Relaxed structures: P-3m1 HfTe2(0001) on P-3m1 ZrTe2(0001)

1 cell of HfTe2(0001) on 1 of ZrTe2(0001), with [1-210] along [11-20]; the film is strained by +0.6% and +0.6% in the plane and −0.5% along its normal. The learned potential PET-MAD placed the film on the substrate, for up to three pairs of terminations. DFT then relaxed up to 6 Å on each side of the interface, with the rest of the substrate held and the rest of the film rigid, and the same atoms of each slab alone.

The interface (2 Hf, 8 Te and 2 Zr atoms), relaxed in r2SCAN+rVV10:
12
Lattice="3.9885 0 0 -1.9943 3.4541 0 0 0 38.4" pbc="T T F"
Te 1.988 1.147 7.289
Zr 1.981 3.439 9.057
Te -0.012 2.299 10.819
Te 1.993 1.154 14.07
Zr 1.99 3.45 15.836
Te -0.002 2.308 17.601
Te 1.996 1.168 20.858
Hf 0.002 0.011 22.598
Te 0.001 2.322 24.335
Te 2.001 1.173 27.633
Hf 0.014 0.017 29.368
Te 0.009 2.324 31.111

The slab of P-3m1 ZrTe2(0001) alone (4 Te and 2 Zr atoms), relaxed in r2SCAN+rVV10:
6
Lattice="3.9885 0 0 -1.9943 3.4541 0 0 0 24" pbc="T T F"
Te 1.988 1.147 6.843
Zr 1.981 3.439 8.611
Te -0.012 2.299 10.374
Te 1.991 1.148 13.628
Zr 1.987 3.441 15.393
Te -0.006 2.304 17.157

The strained slab of P-3m1 HfTe2(0001) alone (2 Hf and 4 Te atoms), relaxed in r2SCAN+rVV10:
6
Lattice="3.9885 0 0 -1.9943 3.4541 0 0 0 24" pbc="T T F"
Te 2.01 1.174 6.869
Hf 0.013 0.011 8.611
Te 0.014 2.325 10.349
Te 2.001 1.173 13.653
Hf 0.014 0.017 15.388
Te 0.009 2.324 17.131
